Relaxed structures: MnPb on amorphous HfO2

The learned potential PET-MAD made the oxide and the electrode by melting and quenching. DFT then relaxed the atoms toward forces of 0.1 eV/Å.

A periodic stack of oxide and electrode (Hf42Mn29O84Pb28), relaxed in r2SCAN:
183
Lattice="10.5 0 0 0 10.5 0 0 0 26.992" pbc="T T T"
O 6.349 1.158 0.106
O 5.705 5.089 0.084
O 9.05 0.398 0.247
O 3.018 4.045 0.201
Hf 2.213 2.132 0.323
O 0.957 6.149 0.476
O 7.909 3.605 0.573
Hf 4.78 0.038 0.693
Hf 5.92 3.061 0.726
Hf 5.228 7.2 0.745
O 0.761 8.732 0.925
O 3.637 8.827 0.986
O 6.294 9.034 1.139
O 3.423 6.42 1.243
O 8.86 8.435 1.414
O 4.139 1.981 1.45
O 9.188 5.586 1.453
Hf 9.784 3.664 1.609
O 1.552 0.762 1.686
Hf 10.045 10.217 1.829
O 6.766 6.435 1.923
O 1.344 3.379 2.108
Hf 10.364 7.114 2.087
O 5.003 4.258 2.308
Hf 3.042 4.713 2.271
O 9.733 1.816 2.452
O 6.617 2.421 2.654
O 4.809 10.498 2.737
Hf 7.286 8.383 2.918
O 8.188 10.305 2.937
O 1.671 7.832 3.104
Hf 3.391 9.07 3.242
O 5.049 7.97 3.376
Hf 1.444 1.693 3.542
Hf 6.657 4.767 3.495
Hf 4.844 1.898 3.608
O 0.446 5.601 3.569
O 8.568 3.86 3.706
O 8.959 7.493 3.737
Hf 8.142 1.587 3.832
O 3.087 3.027 3.853
O 0.337 10.348 3.86
O 3.273 5.639 4.045
O 3.013 0.449 4.344
O 6.748 6.332 4.647
O 6.322 1.112 4.835
O 5.471 3.75 4.764
O 0.294 2.526 4.897
Hf 1.742 6.858 4.888
O 6.999 8.834 4.926
Hf 10.313 4.405 5.054
O 3.171 8.286 5.193
Hf 5.211 7.637 5.53
O 8.745 0.812 5.603
Hf 3.634 4.238 5.644
O 0.157 7.872 5.687
Hf 8.392 7.333 5.798
Hf 10.343 9.908 5.778
O 1.594 4.987 5.896
O 9.075 5.417 6.205
Hf 3.325 0.353 6.439
O 3.608 2.274 6.351
O 4.499 5.917 6.384
O 5.025 9.681 6.363
Hf 7.027 10.338 6.352
O 1.413 10.498 6.725
O 8.696 9.118 6.783
O 6.614 7.363 7.005
Pb 6.33 2.776 7.63
Mn 6.206 5.54 7.632
Mn 8.009 4.941 7.69
Pb 3.441 4.989 9.43
Pb 8.898 3.157 9.501
Pb 8.475 6.957 9.523
Pb 1.791 7.714 9.532
Pb 3.753 10.359 9.479
Mn 6.263 5.13 9.685
Pb 7.246 10.309 9.717
Pb 2.034 2.324 9.936
Pb 5.249 7.472 10.267
Pb 0.096 10.381 10.366
Pb 5.517 2.576 10.664
Pb 0.382 5.055 11.07
Mn 5.171 9.831 11.662
Mn 3.031 8.957 11.81
Mn 4.77 5.089 12.027
Pb 7.606 5.103 12.044
Mn 2.845 6.316 12.029
Mn 3.636 1.074 12.241
Pb 8.761 1.741 12.281
Mn 1.12 1.799 12.428
Mn 2.54 3.748 12.436
Pb 0.073 8.03 12.42
Pb 7.292 8.515 12.753
Mn 5.967 0.957 12.912
Mn 4.594 7.507 12.945
Mn 4.613 3.18 13.192
Mn 1.948 10.295 13.166
Mn 9.782 5.194 13.643
Mn 1.415 5.869 13.6
Mn 0.37 3.455 13.689
Mn 4.273 9.666 13.796
Mn 2.39 7.947 13.95
Mn 5.754 5.401 14.049
Mn 2.652 2.054 14.163
Mn 3.704 5.957 14.462
Mn 4.675 1.209 14.786
Pb 7.134 3.097 14.819
Mn 2.137 4.107 14.843
Mn 5.53 7.73 14.924
Mn 4.368 3.693 15.187
Pb 7.39 10.348 15.204
Pb 0.12 1.182 15.297
Mn 2.66 10.303 15.283
Pb 8.095 6.691 15.4
Mn 3.664 8.06 15.741
Pb 0.406 8.627 15.887
Mn 4.835 10.003 16.151
Pb 9.929 4.107 16.335
Pb 1.928 6.096 16.72
Pb 2.724 2.228 17.033
Pb 5.107 5.603 17.009
Pb 5.761 1.948 17.413
Pb 6.395 8.354 17.689
Pb 2.87 9.459 18.043
O 9.62 6.423 20.222
O 2.079 1.228 20.272
O 6.589 4.855 20.283
O 6.879 8.193 20.669
Hf 7.686 6.435 20.805
O 4.849 10.343 20.954
Hf 0.704 2.365 21.055
O 1.128 4.285 21.139
O 9.325 2.031 21.32
Hf 3.488 1.009 21.653
O 3.966 3.151 21.687
Hf 0.27 6.136 21.799
Hf 5.7 4.299 21.934
Hf 6.23 9.409 22.055
O 8.297 10.058 22.14
O 2.352 6.244 22.308
O 6.329 6.126 22.469
O 8.843 6.196 22.562
O 2.413 9.894 22.649
O 1.657 2.158 22.782
O 7.256 3.411 22.761
Hf 2.504 4.195 22.839
O 0.439 7.958 22.836
Hf 8.254 1.469 22.875
O 6.283 0.888 22.967
O 4.626 8.222 23.138
Hf 2.563 7.979 23.405
O 0.316 4.891 23.584
O 4.365 4.921 23.584
Hf 9.337 8.992 23.56
O 3.918 1.188 23.741
O 7.266 8.431 23.715
O 10.192 0.341 23.924
Hf 8.55 4.699 23.869
O 9.161 2.819 24.297
Hf 5.951 7.088 24.281
Hf 2.194 0.45 24.422
O 2.381 3.834 24.848
Hf 5.604 1.083 24.912
O 6.951 5.314 24.898
O 7.793 0.649 24.973
O 1.939 6.603 25.109
O 2.301 9.067 25.177
O 9.201 8.732 25.481
Hf 9.662 1.45 25.632
Hf 4.208 4.695 25.587
Hf 0.826 5.021 25.642
O 5.319 3.004 25.659
O 9.334 5.41 25.661
O 5.596 9.729 25.717
O 4.436 6.841 25.774
O 1.091 1.116 25.953
O 3.529 0.904 26.222
O 6.921 7.432 26.308
Hf 7.628 9.474 26.446
O 0.135 3.212 26.796
Hf 7.739 5.65 26.924
Hf 2.172 7.739 26.882

A periodic stack of oxide and electrode (Hf42Mn29O84Pb28), relaxed in r2SCAN:
183
Lattice="10.5 0 0 0 10.5 0 0 0 27.2285" pbc="T T T"
O 4.926 8.872 0.041
O 5.532 3.263 0.168
Hf 1.013 3.718 0.16
Hf 1.224 0.125 0.437
O 0.698 8.67 0.377
O 6.897 5.271 0.484
O 9.398 0.106 0.636
Hf 4.763 5.2 0.703
O 3.183 6.925 0.723
O 9.431 6.865 0.651
O 7.471 8.704 0.663
Hf 7.842 3.499 0.997
Hf 3.903 2.289 1.149
Hf 1.069 6.789 1.128
O 5.58 0.793 1.234
Hf 7.585 6.905 1.469
O 1.949 2.64 1.738
O 2.583 9.538 1.834
O 9.737 2.849 1.871
O 0.822 4.965 1.921
Hf 4.218 8.416 1.927
O 5.547 6.76 2.169
O 4.33 4.084 2.31
O 0.734 0.427 2.423
Hf 9.263 0.825 2.554
O 7.536 2.107 2.577
O 7.426 4.698 2.863
O 4.124 1.678 3.103
O 0.531 7.601 3.07
O 7.762 10.13 3.192
Hf 6.008 0.866 3.255
Hf 0.799 3.382 3.337
O 5.019 9.545 3.332
O 8.137 7.236 3.39
Hf 1.409 9.393 3.556
O 3.171 7.82 3.776
Hf 3.889 3.407 4.247
O 2.264 4.705 4.153
O 9.768 2.035 4.268
O 9.866 4.563 4.341
Hf 6.429 6.036 4.263
Hf 8.095 3.413 4.401
Hf 10.02 6.541 4.543
O 10.033 9.936 4.481
O 6.015 2.601 4.581
O 2.066 2.308 4.661
O 4.671 5.285 4.849
Hf 7.903 8.961 4.929
Hf 2.922 6.413 5.138
O 6.183 7.866 5.143
O 2.557 10.062 5.069
O 6.266 0.037 5.244
Hf 4.512 9.184 5.356
O 7.438 4.952 5.497
O 1.075 6.692 5.736
O 8.931 7.488 5.808
Hf 9.613 0.875 5.989
O 7.99 2.156 6.137
O 4.117 2.664 6.242
Hf 2.587 1.224 6.275
Hf 5.913 1.661 6.437
O 3.802 7.673 6.454
O 8.41 9.959 6.643
O 4.368 0.201 6.749
O 0.739 1.153 6.983
Pb 8.478 5.212 8.21
Pb 0.567 7.048 8.67
Pb 8.215 8.675 8.723
Pb 3.652 7.634 9.004
Pb 3.711 4.264 9.12
Pb 7.031 2.821 9.326
Pb 0.591 3.726 9.491
Pb 2.68 1.077 9.608
Pb 5.51 10.18 9.65
Pb 6.209 6.193 10.193
Pb 9.005 0.443 10.65
Mn 5.003 2.398 10.961
Pb 1.31 9.037 10.982
Mn 9.072 3.18 11.273
Mn 0.722 1.734 11.545
Pb 9.309 5.975 11.587
Mn 4.626 4.389 11.753
Pb 2.248 5.924 11.815
Mn 2.903 2.535 11.974
Mn 6.813 4.016 12.024
Mn 4.663 0.632 12.2
Pb 6.798 8.763 12.22
Mn 0.55 3.787 12.418
Mn 2.527 0.38 12.511
Mn 7.214 1.86 12.522
Mn 0.132 10.463 12.949
Mn 9.542 2.034 13.233
Mn 5.108 2.737 13.332
Mn 8.579 3.995 13.462
Mn 8.375 10.451 13.512
Mn 2.87 3.958 13.574
Pb 5.572 6.053 13.754
Pb 3.913 8.918 13.831
Mn 6 0.474 13.931
Mn 1.292 1.998 13.886
Pb 10.136 8.139 14.124
Mn 3.522 1.534 14.611
Mn 6.676 3.665 14.584
Mn 0.427 4.212 14.551
Mn 1.682 10.276 14.643
Mn 7.812 1.879 14.851
Mn 9.926 0.439 15.137
Mn 4.234 3.755 15.343
Mn 5.529 1.732 15.543
Pb 2.387 6.05 15.626
Mn 9.927 2.627 15.652
Mn 2.102 3.245 15.734
Pb 8.804 5.614 15.78
Mn 1.395 1.274 16.196
Pb 7.469 9.841 16.181
Pb 3.929 10.093 16.75
Pb 5.659 5.477 16.887
Pb 0.922 8.866 16.994
Pb 7.444 2.903 17.413
Pb 3.747 2.535 17.831
Pb 0.526 3.859 17.871
Pb 9.79 0.821 18.033
O 1.585 10.033 20.351
O 3.667 4.689 20.454
O 0.865 6.314 20.632
O 4.328 1.088 20.762
Hf 1.798 4.534 20.841
O 9.327 8.104 20.865
Hf 0.883 8.36 21.169
O 1.588 2.501 21.339
O 5.043 7.094 21.475
Hf 2.597 0.713 21.59
O 7.979 0.799 21.56
O 6.327 3.215 21.625
Hf 5.273 5.091 21.568
Hf 6.004 1.132 21.958
O 9.851 4.11 21.96
O 6.292 9.543 22.046
Hf 9.425 6.228 22.135
Hf 8.441 9.408 22.111
O 7.335 5.447 22.204
O 2.539 8.872 22.448
Hf 4.631 8.613 22.599
O 10.392 9.624 22.762
Hf 7.956 3.514 22.941
O 2.07 4.575 22.857
O 0.46 7.193 22.913
O 4.271 0.286 23.137
O 8.046 7.676 23.153
Hf 0.765 2.992 23.293
O 4.716 5.199 23.404
O 1.849 1.267 23.593
O 6.803 1.885 23.741
O 9.124 5.325 23.983
O 9.454 2.356 24.067
Hf 6.801 6.384 24.182
Hf 1.059 8.654 24.241
O 5.29 7.908 24.354
O 6.96 4.296 24.628
Hf 3.077 4.827 24.731
O 4.07 2.881 24.801
O 2.484 6.834 24.777
Hf 3.382 0.884 24.913
O 1.339 3.716 25.099
O 2.808 9.391 25.246
O 10.228 7.644 25.331
Hf 5.981 2.707 25.399
O 5.316 0.702 25.626
O 0.171 10.144 25.606
O 8.045 10.072 25.633
Hf 9.318 1.246 25.758
O 7.774 6.914 25.826
O 4.706 5.839 25.942
Hf 9.499 5.786 25.858
Hf 3.886 7.718 25.88
O 7.592 1.936 26.726
O 0.904 5.702 26.684
Hf 9.273 8.772 26.706
O 0.418 1.857 26.791
O 9.302 4.059 26.894
O 2.955 1.039 26.983
Hf 6.436 10.291 26.974
O 3.087 4.083 27.124

A periodic stack of oxide and electrode (Hf42Mn29O84Pb28), relaxed in r2SCAN:
183
Lattice="10.5 0 0 0 10.5 0 0 0 27.2322" pbc="T T T"
Hf 8.937 9.139 0.087
Hf 5.804 6.841 0.232
O 4.864 0.162 0.369
O 2.138 0.323 0.574
O 7.137 8.603 0.733
O 1.535 5.251 0.854
O 10.036 7.597 0.906
O 2.118 8.02 1.099
O 7.151 1.048 1.162
O 5.21 3.332 1.167
O 7.191 5.652 1.398
O 4.07 5.761 1.416
O 4.662 8.293 1.355
O 9.604 4.696 1.549
O 0.192 2.148 1.699
O 2.748 3.082 1.711
O 9.756 10.009 1.715
Hf 5.914 9.95 2.078
Hf 0.896 4.039 2.332
Hf 2.632 1.049 2.434
Hf 8.747 1.398 2.413
Hf 0.378 8.34 2.634
O 4.463 0.692 2.819
Hf 4.371 4.09 2.769
Hf 3.67 7.291 2.907
O 7.857 3.122 2.988
Hf 8.321 5.097 3.144
O 1.838 9.83 3.179
O 1.653 6.857 3.379
O 9.395 6.97 3.351
O 7.494 10.44 3.405
O 5.038 5.815 3.673
O 5.116 8.752 3.691
O 2.474 4.435 3.807
O 10.112 4.165 4.014
O 9.631 1.202 4.252
O 2.023 1.748 4.294
O 4.845 3.085 4.495
O 10.351 9.012 4.6
O 7.587 5.964 4.916
O 3.438 7.357 5.025
Hf 1.238 10.447 5.134
Hf 8.01 0.13 5.317
Hf 1.89 5.947 5.251
Hf 9.142 7.378 5.302
Hf 9.986 2.728 5.609
Hf 4.666 9.116 5.6
Hf 2.909 3.12 5.652
Hf 5.444 5.902 5.691
O 6.018 0.288 5.764
O 2.881 9.882 5.989
O 8.047 2.102 6.125
Hf 5.891 2.441 6.101
O 1.138 3.899 6.144
O 3.555 5.036 6.135
O 0.247 6.626 6.107
O 8.203 8.906 6.15
O 0.403 1.207 6.447
O 5.562 7.65 6.567
O 6.188 4.327 6.678
O 4.129 2.243 6.914
Pb 5.592 4.301 9.164
Pb 7.46 1.703 9.51
Pb 7.414 8.887 9.524
Pb 10.228 3.284 9.986
Pb 8.14 5.903 10.124
Pb 4.418 7.264 10.088
Pb 1.178 7.076 10.401
Pb 10.268 10.41 10.881
Pb 2.423 3.966 11.223
Pb 3.054 9.911 11.283
Mn 8.89 7.943 11.919
Mn 6.306 7.618 12.054
Pb 7.96 3.237 12.218
Pb 5.377 4.959 12.248
Mn 10.052 5.434 12.185
Pb 6.949 10.462 12.186
Mn 0.992 8.627 12.842
Mn 0.179 2.74 12.898
Mn 3.577 7.535 12.948
Mn 1.382 5.971 13.017
Mn 7.886 6.082 13.034
Mn 0.959 0.561 13.432
Pb 3.88 1.558 13.512
Mn 9.447 9.669 13.469
Mn 1.699 3.389 13.839
Mn 7.69 8.194 13.842
Mn 9.969 7.158 13.921
Mn 5.327 9.024 13.893
Mn 2.925 9.438 14.087
Mn 9.517 4.507 14.19
Mn 5.808 6.793 14.158
Mn 1.752 7.425 14.705
Pb 3.53 5.215 14.797
Mn 7.121 10.252 14.899
Mn 0.594 9.325 15.046
Pb 9.417 1.526 15.128
Mn 0.606 5.145 15.053
Mn 1.904 0.786 15.351
Mn 8.168 6.623 15.355
Mn 4.066 7.88 15.393
Mn 8.827 9.076 15.748
Mn 4.591 10.281 15.713
Pb 6.016 2.251 15.925
Mn 6.394 8.363 15.877
Mn 10.164 7.222 16.22
Mn 2.693 9.383 16.389
Pb 1.49 3.107 16.708
Pb 6.041 5.586 16.713
Pb 9.178 4.598 17.066
Pb 1.961 6.714 17.47
Pb 0.301 9.692 17.726
Pb 7.166 10.493 17.728
Pb 3.599 1.129 17.887
Pb 4.737 8.417 18.118
Pb 8.22 7.47 18.221
Pb 3.79 4.471 18.411
Pb 9.88 2.042 19.06
O 0.419 7.753 20.253
O 1.263 1.19 20.59
O 5.125 0.718 20.836
Hf 1.087 9.464 20.905
O 3.134 9.652 20.865
O 4.059 3.2 21.06
Hf 3.178 1.279 21.218
O 9.03 5.549 21.17
O 7.085 8.611 21.2
O 7.646 2.142 21.305
O 10.094 3.017 21.305
O 6.451 4.548 21.366
O 5.166 6.962 21.406
Hf 7.259 6.568 21.528
Hf 5.089 9.195 21.471
Hf 4.093 5.211 21.616
O 2.177 5.654 21.619
O 9.865 10.28 21.594
Hf 0.387 6.51 21.805
Hf 5.802 2.379 21.946
Hf 8.404 3.807 22.091
Hf 0.12 1.598 22.565
O 8.991 7.669 22.646
Hf 8.238 9.583 22.648
O 1.245 8.271 22.673
O 1.922 0.421 22.813
O 6.319 10.338 22.877
O 4.148 1.69 23.098
O 4.209 8.889 23.316
O 4.557 4.791 23.477
O 7.373 5.739 23.486
O 1.501 2.9 23.615
O 9.055 0.685 23.718
O 6.829 3.007 23.701
O 10.398 5.757 23.695
O 9.427 3.185 23.792
Hf 2.321 9.296 24.034
O 7.522 8.671 24.504
Hf 8.822 6.933 24.599
Hf 2.922 1.815 24.684
Hf 6.044 4.672 24.726
Hf 5.687 9.658 24.727
Hf 0.518 4.189 24.925
Hf 8.318 1.918 25.107
O 1.289 0.529 25.218
O 3.74 10.438 25.276
O 6.593 0.827 25.51
O 2.043 5.426 25.668
O 9.932 8.19 25.737
O 2.176 8.259 25.756
O 4.313 2.833 25.858
O 7.337 6.167 26.027
O 9.863 5.631 26.102
O 5.058 8.237 26.09
O 1.807 2.92 26.247
O 9.742 3.04 26.275
O 7.139 3.397 26.282
O 4.884 5.407 26.279
O 9.252 0.538 26.499
Hf 0.577 1.376 26.917
Hf 0.999 6.934 26.85
Hf 3.223 4.401 27.037
Hf 5.749 1.907 27.134
Hf 3.415 9.239 27.13
Hf 8.425 4.752 27.194
